Relaxed structures from a DFT study of Al(CH3)3Cl adsorbed on Rh(111)

They can include metastable forms and reference structures, such as a clean host or a free molecule. Learned potentials proposed many of the starting structures, and made any amorphous part.

A slab (AlC3ClH9Rh64), relaxed in rev-vdW-DF2 with the first 32 atoms held:
78
Lattice="10.7803 0 0 -5.3901 9.336 0 0 0 25" pbc="T T F"
Rh 0 1.556 6
Rh 2.695 1.556 6
Rh 5.39 1.556 6
Rh 8.085 1.556 6
Rh -1.347 3.89 6
Rh 1.347 3.89 6
Rh 4.043 3.89 6
Rh 6.738 3.89 6
Rh -2.695 6.224 6
Rh 0 6.224 6
Rh 2.695 6.224 6
Rh 5.39 6.224 6
Rh -4.043 8.558 6
Rh -1.348 8.558 6
Rh 1.348 8.558 6
Rh 4.043 8.558 6
Rh 1.347 0.778 8.2
Rh 4.043 0.778 8.2
Rh 6.738 0.778 8.2
Rh 9.433 0.778 8.2
Rh 0 3.112 8.2
Rh 2.695 3.112 8.2
Rh 5.39 3.112 8.2
Rh 8.085 3.112 8.2
Rh -1.347 5.446 8.2
Rh 1.347 5.446 8.2
Rh 4.043 5.446 8.2
Rh 6.738 5.446 8.2
Rh -2.695 7.78 8.2
Rh 0 7.78 8.2
Rh 2.695 7.78 8.2
Rh 5.39 7.78 8.2
Rh -0.004 0.013 10.373
Rh 2.684 0.01 10.361
Rh 5.384 0.004 10.362
Rh 8.084 0.005 10.36
Rh -1.342 2.333 10.38
Rh 1.332 2.345 10.409
Rh 4.028 2.338 10.364
Rh 6.738 2.336 10.364
Rh -2.694 4.666 10.363
Rh 0.004 4.661 10.383
Rh 2.685 4.666 10.374
Rh 5.382 4.67 10.362
Rh -1.35 7.002 10.361
Rh 1.342 7.003 10.36
Rh 4.038 7.007 10.363
Rh 6.731 7.01 10.362
Rh 2.707 1.544 12.527
Rh 5.383 1.559 12.53
Rh 8.056 1.559 12.525
Rh -1.379 3.905 12.528
Rh 4.057 3.892 12.524
Rh 6.726 3.897 12.529
Rh -2.707 6.231 12.528
Rh -0.019 6.249 12.525
Rh 2.696 6.245 12.52
Rh 5.386 6.227 12.529
Rh -4.042 8.548 12.526
Rh -1.354 8.562 12.527
Rh 1.337 8.564 12.527
Rh 4.026 8.551 12.521
Rh -0.021 1.531 12.632
Rh 1.344 3.906 12.611
C -0.113 1.416 14.719
H -0.92 2.144 14.957
H 10.378 0.444 15.142
H 0.911 1.658 15.053
Cl 1.709 4.26 15.057
H -1.828 4.548 15.167
C -1.558 4.287 16.208
Al 0.117 3.288 16.312
H 8.374 3.731 16.639
H -1.469 5.239 16.757
H 1.823 1.87 17.623
C 0.888 2.396 17.866
H 0.187 1.66 18.29
H 1.114 3.125 18.66

A slab (AlC3ClH9Rh64), relaxed in rev-vdW-DF2 with the first 32 atoms held:
78
Lattice="10.7803 0 0 -5.3901 9.336 0 0 0 25" pbc="T T F"
Rh 0 1.556 6
Rh 2.695 1.556 6
Rh 5.39 1.556 6
Rh 8.085 1.556 6
Rh -1.347 3.89 6
Rh 1.347 3.89 6
Rh 4.043 3.89 6
Rh 6.738 3.89 6
Rh -2.695 6.224 6
Rh 0 6.224 6
Rh 2.695 6.224 6
Rh 5.39 6.224 6
Rh -4.043 8.558 6
Rh -1.348 8.558 6
Rh 1.348 8.558 6
Rh 4.043 8.558 6
Rh 1.347 0.778 8.2
Rh 4.043 0.778 8.2
Rh 6.738 0.778 8.2
Rh 9.433 0.778 8.2
Rh 0 3.112 8.2
Rh 2.695 3.112 8.2
Rh 5.39 3.112 8.2
Rh 8.085 3.112 8.2
Rh -1.347 5.446 8.2
Rh 1.347 5.446 8.2
Rh 4.043 5.446 8.2
Rh 6.738 5.446 8.2
Rh -2.695 7.78 8.2
Rh 0 7.78 8.2
Rh 2.695 7.78 8.2
Rh 5.39 7.78 8.2
Rh 2.685 0.002 10.362
Rh 5.393 0 10.363
Rh 1.34 2.336 10.363
Rh 4.037 2.34 10.362
Rh 6.736 2.333 10.364
Rh 9.427 2.333 10.36
Rh -0.004 4.672 10.36
Rh 2.692 4.677 10.374
Rh 5.379 4.678 10.364
Rh 8.079 4.671 10.362
Rh -1.349 7.004 10.361
Rh 1.355 7.002 10.383
Rh 4.025 7.01 10.409
Rh 6.724 7.007 10.361
Rh 2.699 9.331 10.38
Rh 5.377 9.333 10.373
Rh -0.003 1.573 12.521
Rh 2.69 1.558 12.529
Rh 5.378 1.563 12.528
Rh 8.068 1.579 12.525
Rh -1.359 3.896 12.527
Rh 1.33 3.879 12.52
Rh 4.048 3.876 12.523
Rh 6.732 3.895 12.53
Rh -2.702 6.227 12.527
Rh -0.031 6.228 12.524
Rh 5.407 6.22 12.527
Rh -4.034 8.562 12.526
Rh -1.361 8.565 12.528
Rh 1.319 8.577 12.528
Rh 2.679 6.219 12.61
Rh 4.053 8.588 12.634
C 4.108 8.725 14.721
H 3.083 9.081 14.966
H 10.211 0.11 15.143
Cl 2.549 5.72 15.055
H 4.39 7.711 15.055
H 0.541 8.663 15.12
C 0.877 8.543 16.168
Al 2.577 7.592 16.298
H 6.314 0.213 16.615
H 0.084 7.981 16.689
H 4.64 6.833 17.645
C 3.71 7.375 17.87
H 3.984 8.351 18.3
H 3.18 6.812 18.654

A slab (AlC3ClH9Rh64), relaxed in rev-vdW-DF2 with the first 32 atoms held:
78
Lattice="10.7803 0 0 -5.3901 9.336 0 0 0 25" pbc="T T F"
Rh 0 1.556 6
Rh 2.695 1.556 6
Rh 5.39 1.556 6
Rh 8.085 1.556 6
Rh -1.347 3.89 6
Rh 1.347 3.89 6
Rh 4.043 3.89 6
Rh 6.738 3.89 6
Rh -2.695 6.224 6
Rh 0 6.224 6
Rh 2.695 6.224 6
Rh 5.39 6.224 6
Rh -4.043 8.558 6
Rh -1.348 8.558 6
Rh 1.348 8.558 6
Rh 4.043 8.558 6
Rh 1.347 0.778 8.2
Rh 4.043 0.778 8.2
Rh 6.738 0.778 8.2
Rh 9.433 0.778 8.2
Rh 0 3.112 8.2
Rh 2.695 3.112 8.2
Rh 5.39 3.112 8.2
Rh 8.085 3.112 8.2
Rh -1.347 5.446 8.2
Rh 1.347 5.446 8.2
Rh 4.043 5.446 8.2
Rh 6.738 5.446 8.2
Rh -2.695 7.78 8.2
Rh 0 7.78 8.2
Rh 2.695 7.78 8.2
Rh 5.39 7.78 8.2
Rh 0.005 -0.001 10.38
Rh 2.679 0.011 10.409
Rh 5.376 0.004 10.364
Rh 8.085 0.002 10.364
Rh -1.347 2.332 10.363
Rh 1.351 2.327 10.383
Rh 4.033 2.332 10.374
Rh 6.73 2.336 10.362
Rh -0.003 4.668 10.361
Rh 2.689 4.669 10.36
Rh 5.385 4.673 10.363
Rh 8.079 4.676 10.362
Rh -4.046 7.015 10.373
Rh -1.359 7.012 10.361
Rh 1.341 7.006 10.362
Rh 4.041 7.007 10.36
Rh -0.031 1.571 12.528
Rh 5.405 1.558 12.524
Rh 8.073 1.563 12.528
Rh -1.36 3.898 12.528
Rh 1.328 3.915 12.524
Rh 4.043 3.911 12.52
Rh 6.733 3.893 12.529
Rh -2.694 6.214 12.526
Rh -0.007 6.229 12.527
Rh 2.684 6.23 12.527
Rh 5.374 6.217 12.521
Rh -1.336 8.546 12.527
Rh 1.34 8.561 12.53
Rh 4.014 8.56 12.525
Rh 2.691 1.572 12.611
Rh -4.064 8.533 12.634
C -4.16 8.416 14.72
H -4.977 9.131 14.962
Cl 3.047 1.932 15.057
H -0.501 2.203 15.119
H 6.345 7.44 15.141
H -3.14 8.671 15.058
C -0.235 1.964 16.167
Al 1.441 0.97 16.299
H 9.696 1.416 16.605
H -0.15 2.928 16.696
H -2.26 8.902 17.648
C 2.193 0.096 17.872
H -3.904 8.704 18.299
H 2.411 0.837 18.658

A slab (AlC3ClH9Rh64), relaxed in rev-vdW-DF2 with the first 32 atoms held:
78
Lattice="10.7803 0 0 -5.3901 9.336 0 0 0 25" pbc="T T F"
Rh 0 1.556 6
Rh 2.695 1.556 6
Rh 5.39 1.556 6
Rh 8.085 1.556 6
Rh -1.347 3.89 6
Rh 1.347 3.89 6
Rh 4.043 3.89 6
Rh 6.738 3.89 6
Rh -2.695 6.224 6
Rh 0 6.224 6
Rh 2.695 6.224 6
Rh 5.39 6.224 6
Rh -4.043 8.558 6
Rh -1.348 8.558 6
Rh 1.348 8.558 6
Rh 4.043 8.558 6
Rh 1.347 0.778 8.2
Rh 4.043 0.778 8.2
Rh 6.738 0.778 8.2
Rh 9.433 0.778 8.2
Rh 0 3.112 8.2
Rh 2.695 3.112 8.2
Rh 5.39 3.112 8.2
Rh 8.085 3.112 8.2
Rh -1.347 5.446 8.2
Rh 1.347 5.446 8.2
Rh 4.043 5.446 8.2
Rh 6.738 5.446 8.2
Rh -2.695 7.78 8.2
Rh 0 7.78 8.2
Rh 2.695 7.78 8.2
Rh 5.39 7.78 8.2
Rh 2.691 0.002 10.364
Rh 10.774 0.006 10.361
Rh -1.349 2.344 10.362
Rh 1.339 2.344 10.375
Rh 4.034 2.339 10.36
Rh 6.732 2.338 10.362
Rh -2.691 4.672 10.36
Rh 0.006 4.677 10.408
Rh 2.676 4.668 10.383
Rh 5.38 4.671 10.362
Rh -4.044 7.003 10.362
Rh -1.346 6.999 10.375
Rh 1.332 6.997 10.379
Rh 4.029 7.003 10.364
Rh -0.005 9.335 10.36
Rh 2.686 9.335 10.364
Rh -0.021 1.545 12.521
Rh 2.698 1.543 12.52
Rh 5.387 1.562 12.527
Rh 8.074 1.561 12.532
Rh -1.38 3.888 12.525
Rh 4.056 3.895 12.524
Rh 6.728 3.893 12.527
Rh -2.723 6.229 12.527
Rh 2.703 6.238 12.526
Rh 5.383 6.231 12.528
Rh -4.057 8.561 12.53
Rh -1.366 8.578 12.522
Rh 1.346 8.578 12.523
Rh 4.035 8.564 12.53
Rh 1.351 3.883 12.614
Rh -0.028 6.259 12.638
C -0.126 6.402 14.722
H 0.894 6.764 14.98
Cl 1.431 3.398 15.06
H -0.41 5.389 15.059
H 3.444 6.336 15.114
H -0.846 7.122 15.134
C 3.108 6.223 16.162
Al 1.408 5.271 16.3
H 3.063 7.231 16.604
H 3.901 5.663 16.686
H -0.653 4.52 17.653
C 0.278 5.061 17.876
H 0.007 6.039 18.304
H 0.809 4.498 18.661

A slab (AlC3ClH9Rh64), relaxed in rev-vdW-DF2 with the first 32 atoms held:
78
Lattice="10.7803 0 0 -5.3901 9.336 0 0 0 25" pbc="T T F"
Rh 0 1.556 6
Rh 2.695 1.556 6
Rh 5.39 1.556 6
Rh 8.085 1.556 6
Rh -1.347 3.89 6
Rh 1.347 3.89 6
Rh 4.043 3.89 6
Rh 6.738 3.89 6
Rh -2.695 6.224 6
Rh 0 6.224 6
Rh 2.695 6.224 6
Rh 5.39 6.224 6
Rh -4.043 8.558 6
Rh -1.348 8.558 6
Rh 1.348 8.558 6
Rh 4.043 8.558 6
Rh 1.347 0.778 8.2
Rh 4.043 0.778 8.2
Rh 6.738 0.778 8.2
Rh 9.433 0.778 8.2
Rh 0 3.112 8.2
Rh 2.695 3.112 8.2
Rh 5.39 3.112 8.2
Rh 8.085 3.112 8.2
Rh -1.347 5.446 8.2
Rh 1.347 5.446 8.2
Rh 4.043 5.446 8.2
Rh 6.738 5.446 8.2
Rh -2.695 7.78 8.2
Rh 0 7.78 8.2
Rh 2.695 7.78 8.2
Rh 5.39 7.78 8.2
Rh 2.693 0 10.361
Rh 10.772 0.003 10.362
Rh -1.351 2.343 10.365
Rh 1.34 2.346 10.365
Rh 4.035 2.34 10.361
Rh 6.732 2.337 10.362
Rh -2.697 4.672 10.36
Rh -0.003 4.684 10.378
Rh 2.685 4.682 10.38
Rh 5.382 4.673 10.361
Rh -1.343 7.002 10.376
Rh 1.343 6.993 10.408
Rh 4.027 7.003 10.378
Rh 6.734 7.005 10.363
Rh -0.001 9.331 10.359
Rh 2.687 9.332 10.362
Rh -0.007 1.56 12.532
Rh 2.685 1.56 12.529
Rh 5.382 1.563 12.525
Rh 8.076 1.564 12.531
Rh -1.363 3.883 12.525
Rh 1.337 3.876 12.524
Rh 4.044 3.874 12.523
Rh 6.731 3.89 12.527
Rh -2.722 6.231 12.522
Rh 5.403 6.231 12.52
Rh -4.053 8.57 12.529
Rh -1.367 8.58 12.524
Rh 1.334 8.587 12.527
Rh 4.043 8.58 12.522
Rh -0.045 6.224 12.64
Rh 2.705 6.229 12.614
C -0.208 6.263 14.725
H 0.015 7.328 14.958
H 0.513 5.502 15.071
H -1.196 6.03 15.144
Cl 3.161 6.1 15.065
H 1.64 9.317 15.129
C 1.564 8.968 16.176
Al 1.532 7.02 16.309
H 6.056 0.097 16.614
H 7.833 0.037 16.706
H 1.15 4.86 17.663
C 1.146 5.937 17.884
H 0.163 6.191 18.311
H 1.897 6.117 18.67

A slab (AlC3ClH9Rh64), relaxed in rev-vdW-DF2 with the first 32 atoms held:
78
Lattice="10.7803 0 0 -5.3901 9.336 0 0 0 25" pbc="T T F"
Rh 0 1.556 6
Rh 2.695 1.556 6
Rh 5.39 1.556 6
Rh 8.085 1.556 6
Rh -1.347 3.89 6
Rh 1.347 3.89 6
Rh 4.043 3.89 6
Rh 6.738 3.89 6
Rh -2.695 6.224 6
Rh 0 6.224 6
Rh 2.695 6.224 6
Rh 5.39 6.224 6
Rh -4.043 8.558 6
Rh -1.348 8.558 6
Rh 1.348 8.558 6
Rh 4.043 8.558 6
Rh 1.347 0.778 8.2
Rh 4.043 0.778 8.2
Rh 6.738 0.778 8.2
Rh 9.433 0.778 8.2
Rh 0 3.112 8.2
Rh 2.695 3.112 8.2
Rh 5.39 3.112 8.2
Rh 8.085 3.112 8.2
Rh -1.347 5.446 8.2
Rh 1.347 5.446 8.2
Rh 4.043 5.446 8.2
Rh 6.738 5.446 8.2
Rh -2.695 7.78 8.2
Rh 0 7.78 8.2
Rh 2.695 7.78 8.2
Rh 5.39 7.78 8.2
Rh 5.391 0.006 10.363
Rh 10.768 0.004 10.362
Rh 1.339 2.33 10.355
Rh 4.044 2.332 10.353
Rh 6.746 2.317 10.371
Rh 9.419 2.318 10.373
Rh -0.005 4.676 10.356
Rh 2.69 4.684 10.363
Rh 5.386 4.676 10.356
Rh 8.08 4.669 10.354
Rh -1.353 7.008 10.362
Rh 1.349 7.021 10.373
Rh 4.029 7.022 10.376
Rh 6.732 7.008 10.36
Rh -2.7 9.322 10.409
Rh 2.69 9.329 10.435
Rh 0.009 1.603 12.508
Rh 2.686 1.594 12.518
Rh 5.36 1.605 12.511
Rh -1.351 3.899 12.514
Rh 1.347 3.899 12.524
Rh 4.026 3.903 12.522
Rh 6.723 3.901 12.515
Rh -2.7 6.197 12.515
Rh -0.006 6.178 12.508
Rh 2.687 6.222 12.545
Rh 5.385 6.177 12.507
Rh 8.076 1.583 12.615
Rh -4.034 8.573 12.574
Rh -1.37 8.574 12.569
Rh 1.263 8.535 12.694
Rh 4.114 8.529 12.698
H -4.231 8.532 14.397
H -1.175 8.527 14.394
C -0.001 8.528 14.435
C 5.376 8.53 14.439
Al 2.687 8.779 14.669
H 0.17 7.616 15.03
H 5.204 7.621 15.036
H 5.551 0.089 15.059
H 10.604 0.094 15.059
Cl 8.07 1.682 15.094
H 2.692 6.728 16.216
C 2.688 7.818 16.378
H 1.799 8.072 16.976
H 3.573 8.078 16.977
